Relaxed point defects in CdZnSi2P4 (I-4)

Each is one defect in a periodic cell, named by the atoms that it adds and removes. Nearby atoms may have rearranged, and its site needn't be the most stable one. Unless it was free, the lattice is the bulk crystal's, which may come from another functional.

Cr in place of one Si atom (Cd6CrP24Si11Zn6, charge +2), relaxed in r2SCAN:
48
Lattice="2.7631 -8.2894 -5.2567 2.7631 8.2894 -5.2567 8.2894 -2.7631 5.2567" pbc="T T T"
Zn 5.466 -2.759 -7.873
Zn 5.516 2.77 -7.886
P 6.863 -1.242 -6.666
P 4.212 -4.327 -6.63
P 4.217 1.197 -6.632
Cd 8.297 -2.794 -5.275
Si 5.522 -0.063 -5.303
Si 5.506 -5.514 -5.236
Cd 2.783 2.725 -5.222
Cd 8.255 2.76 -5.203
P 4.307 -6.838 -3.891
P 6.755 -4.232 -3.888
P 12.264 -4.2 -3.887
P 4.343 -1.341 -3.884
P 9.859 -1.349 -3.913
P 6.629 1.229 -3.793
P 4.377 4.247 -3.832
Cr 5.549 2.784 -2.669
Si 5.515 -8.276 -2.641
Zn 8.27 -5.541 -2.591
Si 5.544 -2.796 -2.627
Si 11.051 -2.773 -2.622
Zn 2.776 -0.04 -2.65
Zn 8.358 -0.035 -2.614
P 4.09 1.646 -1.475
P 7.026 3.9 -1.472
P 9.603 -9.468 -1.365
P 4.073 -3.984 -1.369
P 9.604 -3.973 -1.371
P 6.985 -1.569 -1.383
P 1.439 -1.542 -1.371
P 9.626 1.556 -1.354
P 6.932 -7.084 -1.336
Cd 11.042 -11.038 -0.002
Si 8.281 -8.28 0.001
Cd 11.028 -5.53 0.009
Si 8.292 -2.773 0.007
Si 2.779 -2.725 -0.036
Cd 5.551 0.014 -0.038
Si 8.31 2.749 0.03
P 3.97 -1.407 1.344
P 9.487 -6.976 1.383
P 7.069 -4.074 1.384
P 9.492 -1.454 1.393
P 7.065 1.461 1.372
Si 8.294 -5.519 2.624
Zn 5.543 -2.678 2.594
Si 8.277 0.004 2.625

Cr in place of one Si atom (Cd6CrP24Si11Zn6, atomic moments summing to 1.9 μB), relaxed in r2SCAN:
48
Lattice="2.7631 -8.2894 -5.2567 2.7631 8.2894 -5.2567 8.2894 -2.7631 5.2567" pbc="T T T"
Cd 5.524 0.003 -10.507
Zn 5.516 -2.784 -7.886
Si 8.286 -0.004 -7.891
Zn 5.51 2.763 -7.856
P 6.866 -1.246 -6.651
P 4.203 -4.329 -6.62
P 4.214 1.178 -6.614
Cd 8.304 -2.803 -5.259
Si 5.552 -0.047 -5.278
Si 11.049 0 -5.258
Si 5.498 -5.542 -5.234
Cd 2.782 2.761 -5.243
Cd 8.266 2.763 -5.242
P 4.293 -6.844 -3.859
P 6.727 -4.223 -3.882
P 12.277 -4.216 -3.872
P 4.327 -1.329 -3.895
P 9.861 -1.343 -3.896
P 6.737 1.245 -3.89
P 4.342 4.259 -3.909
Cr 5.527 2.754 -2.661
Zn 8.282 -5.528 -2.618
Si 5.528 -2.77 -2.636
Si 11.062 -2.778 -2.622
Zn 2.77 -0.005 -2.644
Zn 8.325 -0.025 -2.632
P 9.611 -9.483 -1.368
P 6.961 -7.087 -1.36
P 4.074 -3.955 -1.371
P 9.605 -3.969 -1.366
P 6.972 -1.561 -1.376
P 1.434 -1.535 -1.399
P 4.037 1.577 -1.376
P 9.619 1.557 -1.37
P 7.016 3.948 -1.389
Cd 11.042 -5.534 0.012
Si 8.287 -2.76 -0.001
Si 2.755 -2.723 -0.032
Cd 5.534 0.027 -0.025
Si 8.312 2.768 0.011
P 9.486 -6.979 1.384
P 7.074 -4.072 1.367
P 3.976 -1.42 1.351
P 9.493 -1.438 1.371
P 7.085 1.459 1.369
Si 8.28 -5.521 2.617
Zn 5.526 -2.73 2.628
Si 8.287 0.005 2.622

Cr in place of one Si atom (Cd6CrP24Si11Zn6, charge -2, atomic moments summing to 3.1 μB), relaxed in r2SCAN:
48
Lattice="2.7631 -8.2894 -5.2567 2.7631 8.2894 -5.2567 8.2894 -2.7631 5.2567" pbc="T T T"
Zn 5.545 -2.746 -7.91
Si 8.291 -0.015 -7.884
Zn 5.494 2.767 -7.811
P 4.209 -4.308 -6.631
P 6.886 -1.253 -6.634
P 4.226 1.158 -6.569
Si 5.462 -5.601 -5.264
Cd 8.341 -2.85 -5.282
Cd 2.765 -8.281 -5.247
Si 5.604 -0.053 -5.231
Cd 8.226 2.723 -5.216
Cd 2.826 2.8 -5.219
Si 5.466 5.571 -5.239
P 6.692 -4.239 -3.911
P 12.289 -4.205 -3.853
P 9.887 -1.351 -3.893
P 4.316 -1.337 -3.891
P 6.777 1.199 -3.862
P 4.303 4.301 -3.881
P 4.267 -6.838 -3.816
Zn 8.283 -5.531 -2.661
Zn 8.319 -0.058 -2.672
Si 5.505 -2.788 -2.635
Si 11.086 -2.771 -2.617
Zn 2.695 -0.036 -2.644
Si 11.019 2.746 -2.634
Cr 5.526 2.754 -2.566
P 9.656 -9.439 -1.38
P 6.975 -7.085 -1.373
P 9.598 -3.962 -1.386
P 1.399 -1.556 -1.407
P 6.958 -1.574 -1.382
P 3.915 1.493 -1.391
P 9.611 1.523 -1.38
P 7.13 4.032 -1.397
P 4.054 -3.941 -1.333
Cd 5.5 0.068 -0.068
Si 8.295 -8.289 -0.006
Cd 11.039 -5.531 -0.003
Si 8.274 -2.763 -0.017
Si 8.348 2.82 -0.032
P 7.077 -4.085 1.347
P 9.483 -1.426 1.336
P 7.105 1.482 1.316
P 9.491 -6.977 1.383
P 3.986 -1.414 1.359
Zn 5.587 -2.698 2.639
Si 8.305 0.047 2.591

Cr in place of one Si atom (Cd6CrP24Si11Zn6, charge -4, atomic moments summing to 3.3 μB), relaxed in r2SCAN:
48
Lattice="2.7631 -8.2894 -5.2567 2.7631 8.2894 -5.2567 8.2894 -2.7631 5.2567" pbc="T T T"
Cd 5.539 0.005 -10.489
Zn 5.602 -2.805 -7.919
Zn 5.467 2.773 -7.822
P 4.221 -4.333 -6.612
P 6.9 -1.27 -6.639
P 4.218 1.151 -6.58
Cd 2.773 -2.761 -5.26
Si 5.618 -0.044 -5.265
Cd 8.25 2.738 -5.277
Si 5.448 5.564 -5.267
Si 5.464 -5.632 -5.224
Cd 8.342 -2.841 -5.25
P 4.301 4.252 -3.968
P 6.697 -4.255 -3.885
P 4.326 -1.304 -3.89
P 9.884 -1.321 -3.859
P 6.765 1.248 -3.943
P 4.249 -6.832 -3.763
P 12.317 -4.227 -3.817
Zn 8.299 -5.543 -2.665
Si 5.496 -2.79 -2.653
Zn 2.731 0.018 -2.651
Zn 8.258 -0.01 -2.699
Si 5.547 -8.319 -2.642
Si 11.089 -2.775 -2.626
Cr 5.513 2.749 -2.573
Zn 8.305 5.542 -2.593
P 9.651 -9.465 -1.367
P 7.007 -7.113 -1.375
P 9.598 -3.96 -1.376
P 4.045 -3.926 -1.352
P 6.949 -1.568 -1.387
P 1.411 -1.525 -1.432
P 9.569 1.569 -1.409
P 3.934 1.496 -1.317
P 7.094 4.017 -1.329
Si 8.316 -8.297 0.006
Si 8.268 -2.753 -0.017
Cd 5.502 0.058 -0.031
Cd 11.073 0.052 -0.043
Si 8.341 2.844 -0.005
P 9.496 -1.425 1.331
P 7.122 1.477 1.346
P 9.499 -6.965 1.398
P 7.055 -4.058 1.351
P 3.984 -1.462 1.374
Si 8.249 -5.511 2.602
Si 8.307 0.022 2.604

Cr in place of one Si atom (Cd6CrP24Si11Zn6, charge -3, atomic moments summing to 3.5 μB), relaxed in r2SCAN:
48
Lattice="2.7631 -8.2894 -5.2567 2.7631 8.2894 -5.2567 8.2894 -2.7631 5.2567" pbc="T T T"
Cd 5.532 -0.004 -10.492
Zn 5.596 -2.793 -7.92
Si 8.294 -0.033 -7.878
Zn 5.481 2.768 -7.804
P 4.224 -4.321 -6.616
P 6.895 -1.281 -6.635
P 4.225 1.146 -6.575
Cd 2.765 -2.763 -5.258
Si 5.627 -0.052 -5.257
Cd 8.236 2.732 -5.253
Cd 2.795 2.808 -5.285
Si 5.438 5.573 -5.267
Si 5.471 -5.624 -5.238
Cd 8.346 -2.845 -5.249
P 4.296 4.265 -3.966
P 6.687 -4.239 -3.895
P 4.325 -1.313 -3.898
P 9.888 -1.331 -3.865
P 6.774 1.227 -3.927
P 4.26 -6.845 -3.788
P 12.312 -4.227 -3.822
Zn 8.296 -5.53 -2.66
Zn 8.273 -0.03 -2.691
Si 5.501 -2.778 -2.641
Si 11.094 -2.774 -2.624
Zn 2.732 0.023 -2.633
Cr 5.523 2.758 -2.596
Si 11.009 2.759 -2.636
Zn 8.311 5.545 -2.586
P 9.653 -9.46 -1.377
P 6.995 -7.097 -1.382
P 9.601 -3.954 -1.38
P 6.952 -1.566 -1.38
P 1.405 -1.524 -1.441
P 9.571 1.547 -1.403
P 4.047 -3.926 -1.35
P 3.948 1.51 -1.331
P 7.096 4.016 -1.336
Si 8.3 -8.299 -0.003
Si 8.271 -2.751 -0.012
Cd 5.497 0.061 -0.031
Si 8.341 2.839 -0.01
P 7.066 -4.078 1.34
P 9.491 -1.416 1.33
P 7.12 1.476 1.336
P 9.488 -6.97 1.384
P 3.971 -1.445 1.365
Si 8.312 0.039 2.608

Cr in place of one Si atom (Cd6CrP24Si11Zn6, charge -1, atomic moments summing to 2.5 μB), relaxed in r2SCAN:
48
Lattice="2.7631 -8.2894 -5.2567 2.7631 8.2894 -5.2567 8.2894 -2.7631 5.2567" pbc="T T T"
Cd 5.525 0.007 -10.503
Zn 5.58 -2.79 -7.886
Si 8.291 -0.005 -7.883
Zn 5.496 2.767 -7.835
P 4.212 -4.314 -6.629
P 6.877 -1.233 -6.621
P 4.206 1.176 -6.598
Si 5.468 -5.587 -5.252
Cd 8.322 -2.833 -5.279
Si 5.556 -0.032 -5.248
Cd 8.248 2.737 -5.23
Cd 2.799 2.789 -5.229
P 6.709 -4.242 -3.912
P 4.313 -1.342 -3.9
P 9.862 -1.343 -3.899
P 6.715 1.273 -3.877
P 4.366 4.222 -3.888
P 4.274 -6.843 -3.828
P 12.309 -4.22 -3.84
Zn 8.288 -5.529 -2.652
Zn 2.693 -0.061 -2.651
Zn 8.288 -0.02 -2.661
Si 5.514 -2.787 -2.65
Si 11.072 -2.774 -2.625
Si 11.024 2.752 -2.632
Cr 5.538 2.755 -2.491
P 9.652 -9.442 -1.372
P 6.975 -7.08 -1.373
P 4.07 -3.954 -1.359
P 9.601 -3.968 -1.385
P 1.406 -1.571 -1.382
P 6.957 -1.574 -1.39
P 3.915 1.493 -1.407
P 9.604 1.538 -1.377
P 7.137 4.041 -1.401
Cd 5.512 0.059 -0.065
Si 8.289 -8.287 -0.007
Cd 11.034 -5.54 -0.003
Si 8.278 -2.763 -0.021
Si 2.744 -2.74 0.004
Si 8.348 2.813 -0.006
P 9.484 -1.438 1.347
P 7.099 1.477 1.326
P 9.481 -6.978 1.384
P 7.078 -4.077 1.353
P 3.986 -1.408 1.352
Zn 5.595 -2.677 2.627
Si 8.305 0.037 2.597

Cr in place of one Si atom (Cd6CrP24Si11Zn6, charge +1, atomic moments summing to 1.2 μB), relaxed in r2SCAN:
48
Lattice="2.7631 -8.2894 -5.2567 2.7631 8.2894 -5.2567 8.2894 -2.7631 5.2567" pbc="T T T"
Zn 5.487 -2.785 -7.89
Zn 5.51 2.763 -7.863
P 6.857 -1.252 -6.669
P 4.204 -4.331 -6.626
P 4.208 1.186 -6.613
Cd 8.293 -2.795 -5.273
Si 5.539 -0.063 -5.292
Si 11.049 0.003 -5.255
Si 5.494 -5.533 -5.233
Cd 2.787 2.755 -5.22
Cd 8.266 2.763 -5.222
P 4.29 -6.839 -3.868
P 6.741 -4.229 -3.889
P 12.272 -4.204 -3.875
P 9.857 -1.351 -3.91
P 4.333 -1.343 -3.893
P 6.697 1.226 -3.864
P 4.382 4.271 -3.882
Zn 2.773 -0.032 -2.652
Cr 5.532 2.752 -2.665
Si 5.512 -8.283 -2.636
Zn 8.27 -5.535 -2.602
Si 5.544 -2.782 -2.632
Si 11.051 -2.776 -2.618
Zn 8.358 -0.026 -2.619
P 9.608 -9.474 -1.366
P 4.077 -3.966 -1.373
P 9.602 -3.973 -1.366
P 6.985 -1.563 -1.379
P 1.436 -1.532 -1.39
P 4.042 1.605 -1.403
P 9.629 1.563 -1.355
P 7.015 3.925 -1.423
P 6.947 -7.09 -1.346
Cd 11.046 -11.044 0.003
Cd 11.032 -5.539 0.01
Si 8.294 -2.766 0.006
Si 2.771 -2.717 -0.045
Cd 5.55 0.025 -0.036
Si 8.308 2.769 0.02
P 3.972 -1.407 1.344
P 9.485 -6.979 1.389
P 7.073 -4.072 1.377
P 9.495 -1.441 1.383
P 7.075 1.467 1.37
Si 8.29 -5.519 2.624
Zn 5.534 -2.697 2.611
Si 8.282 0.005 2.622
